Relaxed point defects in Cu2SnSeS2 (Cmc21)

Each is one defect in a periodic cell, named by the atoms that it adds and removes. Nearby atoms may have rearranged, and its site needn't be the most stable one. Unless it was free, the lattice is the bulk crystal's, which may come from another functional.

Sn in place of one Se atom (Cu24S24Se11Sn13, charge -2), loosely relaxed in r2SCAN:
72
Lattice="-11.6328 0 0 -5.8164 10.0945 0 0 0 -12.8998" pbc="T T T"
Cu -7.911 4.405 -12.875
Cu -3.685 4.431 -12.87
Cu -13.683 7.764 -12.871
Cu -9.542 7.771 -12.876
S -9.585 1.043 -10.751
S -2.018 1.004 -10.79
S -7.918 4.439 -10.597
S -3.726 4.418 -10.588
S -13.644 7.79 -10.588
S -9.627 7.803 -10.6
Se -11.617 4.585 -10.514
Se -5.744 7.974 -10.458
Se -5.758 1.36 -10.396
Sn -5.823 5.395 -9.883
Sn -11.638 1.976 -9.818
Sn -11.639 8.871 -9.767
Cu -7.904 9.055 -9.801
Cu -3.553 2.299 -9.653
Cu -8.052 2.353 -9.676
Cu -15.308 9.112 -9.715
Cu -13.717 5.699 -9.624
Cu -9.59 5.719 -9.612
S -7.762 8.873 -7.502
S -2.951 2.348 -7.45
S -8.363 2.423 -7.425
S -15.36 9.039 -7.424
S -13.605 5.859 -7.347
S -9.604 5.931 -7.34
Se -5.773 5.261 -7.248
Se -11.627 9.115 -7.217
Sn -11.967 1.768 -7.02
Sn -5.858 1.838 -6.893
Sn -11.57 4.599 -6.821
Sn -5.707 7.842 -6.701
Cu -3.497 4.347 -6.497
Cu -8.022 4.489 -6.485
Cu -13.62 7.932 -6.4
Cu -9.569 8.052 -6.395
Cu -9.469 0.868 -6.31
Cu -2.526 0.497 -6.189
S -7.905 4.418 -4.178
S -3.754 4.404 -4.201
S -9.59 1.026 -4.06
Se -5.845 1.291 -4.112
Se -11.617 4.687 -4.08
S -13.697 7.786 -4.129
S -9.648 7.786 -4.129
Se -5.802 7.967 -4.067
S -2.181 0.937 -3.998
Sn -11.712 2.126 -3.581
Sn -5.829 5.4 -3.44
Sn -11.686 8.923 -3.429
Cu -13.731 5.668 -3.251
Cu -7.906 2.331 -3.244
Cu -3.823 2.339 -3.218
Cu -9.576 5.682 -3.215
Cu -7.919 8.911 -3.188
Cu -15.4 9.002 -3.195
Se -11.657 2.087 -0.936
S -7.839 2.331 -0.943
S -3.769 2.358 -0.935
S -13.665 5.689 -0.947
S -9.572 5.691 -0.924
S -15.37 9.013 -0.927
S -7.844 8.972 -0.924
Se -5.826 5.429 -0.802
Se -11.637 8.853 -0.783
Sn -11.618 4.612 -0.215
Sn -5.774 7.976 -0.181
Cu -9.53 1.043 -0.12
Cu -2.086 1.023 -0.15
Sn -5.79 1.313 -0.14

Sn in place of one Cu atom (Cu23S24Se12Sn13, charge +3), relaxed in r2SCAN:
72
Lattice="-11.6328 0 0 -5.8164 10.0945 0 0 0 -12.8998" pbc="T T T"
Cu -2.172 0.983 -12.854
Sn -9.562 1.052 -12.889
Cu -3.628 4.404 -12.871
Cu -7.834 4.452 -12.899
Cu -13.708 7.734 -12.857
S -2.115 0.966 -10.586
S -3.714 4.411 -10.594
S -7.863 4.454 -10.61
S -13.718 7.781 -10.592
S -9.608 7.805 -10.642
Se -5.802 1.29 -10.469
S -9.592 1.07 -10.404
Se -11.556 4.712 -10.44
Se -5.819 7.975 -10.445
Sn -11.665 8.817 -9.86
Sn -11.822 2.183 -9.826
Sn -5.781 5.412 -9.849
Cu -13.713 5.688 -9.654
Cu -3.727 2.327 -9.64
Cu -7.882 2.394 -9.633
Cu -9.497 5.769 -9.64
Cu -15.392 9.005 -9.613
Cu -7.954 8.984 -9.635
S -7.858 2.315 -7.362
S -3.727 2.329 -7.365
S -13.664 5.688 -7.375
S -9.525 5.696 -7.368
S -15.382 9.047 -7.352
S -7.869 9.042 -7.362
Se -11.658 8.811 -7.252
Se -11.648 2.093 -7.244
Se -5.816 5.431 -7.243
Sn -5.779 1.273 -6.678
Sn -11.59 4.672 -6.678
Sn -5.81 7.985 -6.676
Cu -9.521 1.043 -6.457
Cu -3.678 4.416 -6.457
Cu -9.536 7.777 -6.465
Cu -2.082 1.031 -6.425
Cu -7.896 4.394 -6.427
Cu -13.721 7.762 -6.427
S -2.102 0.996 -4.152
S -9.571 1.058 -4.165
S -3.741 4.419 -4.173
S -13.72 7.764 -4.152
S -9.612 7.771 -4.182
S -7.885 4.423 -4.149
Se -5.79 1.275 -4.049
Se -11.599 4.66 -4.045
Se -5.815 7.987 -4.048
Sn -11.675 2.095 -3.606
Sn -5.811 5.444 -3.484
Sn -11.666 8.823 -3.475
Cu -7.904 2.324 -3.292
Cu -3.728 2.333 -3.264
Cu -13.726 5.678 -3.257
Cu -7.95 8.996 -3.27
Cu -15.369 9.062 -3.283
Cu -9.541 5.706 -3.229
S -7.73 2.374 -1.002
S -3.706 2.368 -0.974
S -13.664 5.69 -0.967
S -9.508 5.689 -0.956
S -15.436 8.881 -0.997
S -7.91 9.053 -0.984
Se -11.795 2.161 -0.865
Se -5.754 5.425 -0.835
Se -11.684 8.791 -0.84
Sn -5.628 1.187 -0.163
Sn -11.579 4.792 -0.148
Sn -5.982 7.9 -0.135
Cu -9.547 7.773 -0.037

Sn in place of one Cu atom (Cu23S24Se12Sn13, charge +1), relaxed in r2SCAN:
72
Lattice="-11.6328 0 0 -5.8164 10.0945 0 0 0 -12.8998" pbc="T T T"
Cu -3.65 4.498 -12.888
Cu -13.698 7.775 -12.865
Cu -1.996 1.007 -12.838
Sn -9.037 1.285 -12.816
S -2.183 0.97 -10.578
Se -5.891 1.297 -10.556
S -7.928 4.376 -10.625
S -3.767 4.423 -10.603
S -13.755 7.78 -10.59
S -9.652 7.762 -10.638
Se -11.623 4.662 -10.462
Se -5.864 7.989 -10.42
S -9.787 1.025 -10.265
Sn -5.858 5.415 -9.904
Sn -11.696 8.84 -9.907
Sn -11.881 2.139 -9.78
Cu -3.826 2.326 -9.675
Cu -13.746 5.681 -9.658
Cu -9.55 5.7 -9.654
Cu -8.002 2.323 -9.63
Cu -15.426 8.954 -9.566
Cu -8.017 8.981 -9.634
S -7.856 2.274 -7.358
S -3.736 2.315 -7.39
S -13.695 5.64 -7.374
S -9.573 5.688 -7.377
S -7.88 9.025 -7.351
Se -5.838 5.414 -7.283
Se -11.678 8.771 -7.284
S -15.404 8.996 -7.299
Se -11.673 2.088 -7.185
Sn -5.768 1.226 -6.713
Sn -11.619 4.645 -6.64
Sn -5.834 7.952 -6.624
Cu -9.534 1.018 -6.463
Cu -7.905 4.397 -6.499
Cu -2.095 1.019 -6.415
Cu -3.73 4.396 -6.432
Cu -13.728 7.708 -6.425
Cu -9.548 7.77 -6.437
S -9.616 0.986 -4.173
S -7.957 4.464 -4.235
S -13.72 7.73 -4.153
S -9.626 7.766 -4.154
S -2.094 0.979 -4.131
Se -5.765 1.249 -4.114
S -3.807 4.402 -4.15
Se -11.639 4.62 -4.014
Se -5.851 7.909 -4.011
Sn -11.676 2.053 -3.489
Cu -7.993 2.327 -3.476
Sn -11.685 8.816 -3.454
Sn -5.887 5.359 -3.352
Cu -15.412 8.977 -3.277
Cu -3.714 2.316 -3.211
Cu -13.777 5.643 -3.242
Cu -9.593 5.691 -3.21
Cu -7.952 8.984 -3.225
S -7.077 2.809 -1.453
S -13.627 5.728 -0.958
S -15.386 8.957 -0.998
S -3.474 2.435 -0.941
S -9.522 5.674 -0.931
S -7.89 9.06 -0.937
Se -11.603 2.118 -0.811
Se -11.656 8.877 -0.828
Se -5.76 5.598 -0.726
Sn -5.505 1.356 -0.293
Sn -11.589 4.7 -0.179
Sn -5.842 8.085 -0.137
Cu -7.851 4.385 -0.002
Cu -9.547 7.772 -0.034

One Cu vacancy (Cu47S48Se24Sn24, charge -1), relaxed in r2SCAN:
143
Lattice="11.6328 6.7297 -6.4499 11.6328 -6.7297 6.4499 0 -13.4594 -6.4499" pbc="T T T"
S 7.883 -9.037 -10.603
S 15.38 -9.042 -10.605
S 9.582 -5.667 -10.591
S 13.672 -5.687 -10.618
Se 11.644 -8.817 -10.488
Se 11.634 -2.099 -10.479
Sn 11.67 -4.667 -9.88
Cu 9.543 -7.764 -9.663
Cu 13.728 -7.746 -9.662
S 7.892 -11.154 -7.373
S 15.406 -11.159 -7.372
S 19.558 -11.158 -7.366
S 3.759 -11.145 -7.388
S 9.574 -7.788 -7.375
S 13.705 -7.785 -7.37
S 7.89 -4.412 -7.376
S 15.391 -4.424 -7.393
S 9.571 -1.057 -7.377
S 13.705 -1.051 -7.377
Se 11.637 -11.375 -7.264
Se 17.453 -8.009 -7.268
Se 11.627 2.089 -7.254
Se 5.812 -8.004 -7.25
Se 11.63 -4.637 -7.238
Sn 17.484 -12.178 -6.656
Sn 5.786 -12.141 -6.687
Sn 11.642 -8.817 -6.657
Sn 17.452 -5.451 -6.666
Sn 5.829 -5.448 -6.658
Sn 11.639 -2.084 -6.661
Sn 11.691 4.667 -6.683
Cu 9.544 -12.428 -6.46
Cu 13.73 -12.422 -6.462
Cu 3.72 -9.078 -6.468
Cu 7.907 -9.058 -6.463
Cu 15.357 -9.063 -6.464
Cu 19.546 -9.061 -6.466
Cu 9.537 -5.697 -6.464
Cu 13.73 -5.691 -6.465
Cu 7.908 -2.325 -6.46
Cu 15.354 -2.337 -6.466
Cu 9.537 1.034 -6.465
Cu 13.727 1.042 -6.464
Cu 21.285 -12.375 -6.443
S 7.881 -15.769 -4.151
S 15.383 -15.771 -4.164
S 9.57 -12.409 -4.155
S 13.701 -12.407 -4.155
S 3.746 -9.054 -4.157
S 7.879 -9.039 -4.153
S 15.385 -9.042 -4.157
S 19.515 -9.039 -4.158
S 2.066 -5.676 -4.152
S 9.568 -5.678 -4.154
S 13.701 -5.675 -4.155
S 21.205 -5.677 -4.155
S 3.755 -2.311 -4.161
S 7.878 -2.309 -4.153
S 15.388 -2.311 -4.157
S 19.522 -2.306 -4.154
S 9.563 1.047 -4.158
S 13.7 1.057 -4.155
Se 11.639 -15.553 -4.019
Se 5.823 -12.173 -4.042
Se 17.46 -12.181 -4.026
Se 11.638 -8.818 -4.026
Se 5.821 -5.45 -4.027
Se 17.457 -5.448 -4.032
Se 11.64 -2.082 -4.029
Se 5.822 1.28 -4.037
Se 17.459 1.283 -4.027
Sn 5.81 -14.729 -3.455
Sn 11.627 2.091 -3.451
Sn 17.445 -14.747 -3.433
Sn 11.634 -11.38 -3.437
Sn 5.805 -8.017 -3.443
Sn 17.45 -8.009 -3.444
Sn 11.633 -4.644 -3.443
Sn 5.812 -1.281 -3.425
Sn 17.454 -1.279 -3.438
Cu 3.681 -11.168 -3.253
Cu 9.539 -14.498 -3.206
Cu 13.73 -14.499 -3.207
Cu 7.912 -11.132 -3.213
Cu 15.356 -11.131 -3.211
Cu 19.552 -11.127 -3.212
Cu 2.096 -7.77 -3.214
Cu 9.537 -7.766 -3.211
Cu 13.73 -7.766 -3.212
Cu 21.173 -7.768 -3.212
Cu 3.721 -4.398 -3.209
Cu 7.912 -4.401 -3.211
Cu 15.356 -4.4 -3.211
Cu 19.549 -4.399 -3.213
Cu 9.538 -1.037 -3.21
Cu 13.731 -1.034 -3.213
Cu 7.912 2.33 -3.211
Cu 15.355 2.333 -3.21
S 9.587 -14.524 -0.919
S 13.686 -14.516 -0.917
S 7.889 -11.151 -0.926
S 15.39 -11.155 -0.925
S 9.572 -7.787 -0.926
S 13.701 -7.784 -0.928
S 3.765 -4.422 -0.923
S 7.889 -4.416 -0.925
S 15.393 -4.427 -0.926
S 19.523 -4.406 -0.927
S 9.58 -1.063 -0.922
S 13.701 -1.053 -0.927
S 2.072 -1.039 -0.93
S 21.23 -1.043 -0.909
Se 11.746 -18.127 -0.786
Se 11.635 -11.379 -0.806
Se 5.818 -8.015 -0.81
Se 17.448 -8.011 -0.815
Se 11.635 -4.651 -0.811
Se 5.819 -1.266 -0.801
Se 17.454 -1.28 -0.808
Sn 11.639 -15.602 -0.209
Sn 11.637 -8.82 -0.206
Sn 5.827 -5.454 -0.209
Sn 17.464 -5.452 -0.21
Sn 11.643 -2.094 -0.197
Cu 9.54 -12.43 -0.013
Cu 13.727 -12.425 -0.009
Cu 7.91 -9.059 -0.011
Cu 15.354 -9.062 -0.015
Cu 9.542 -5.695 -0.009
Cu 13.725 -5.693 -0.009
Cu 3.702 -2.326 -0.02
Cu 7.908 -2.324 -0.01
Cu 15.356 -2.331 -0.015
Cu 19.561 -2.313 -0.006
S 9.578 -5.673 2.296
S 13.694 -5.673 2.292
Se 11.641 -8.812 2.418
Sn 11.635 -11.374 3.021
Sn 11.638 -4.656 3.066
Cu 9.543 -7.761 3.248
Cu 7.919 -4.401 3.243
Cu 15.36 -4.401 3.248
Cu 13.729 -7.77 3.251
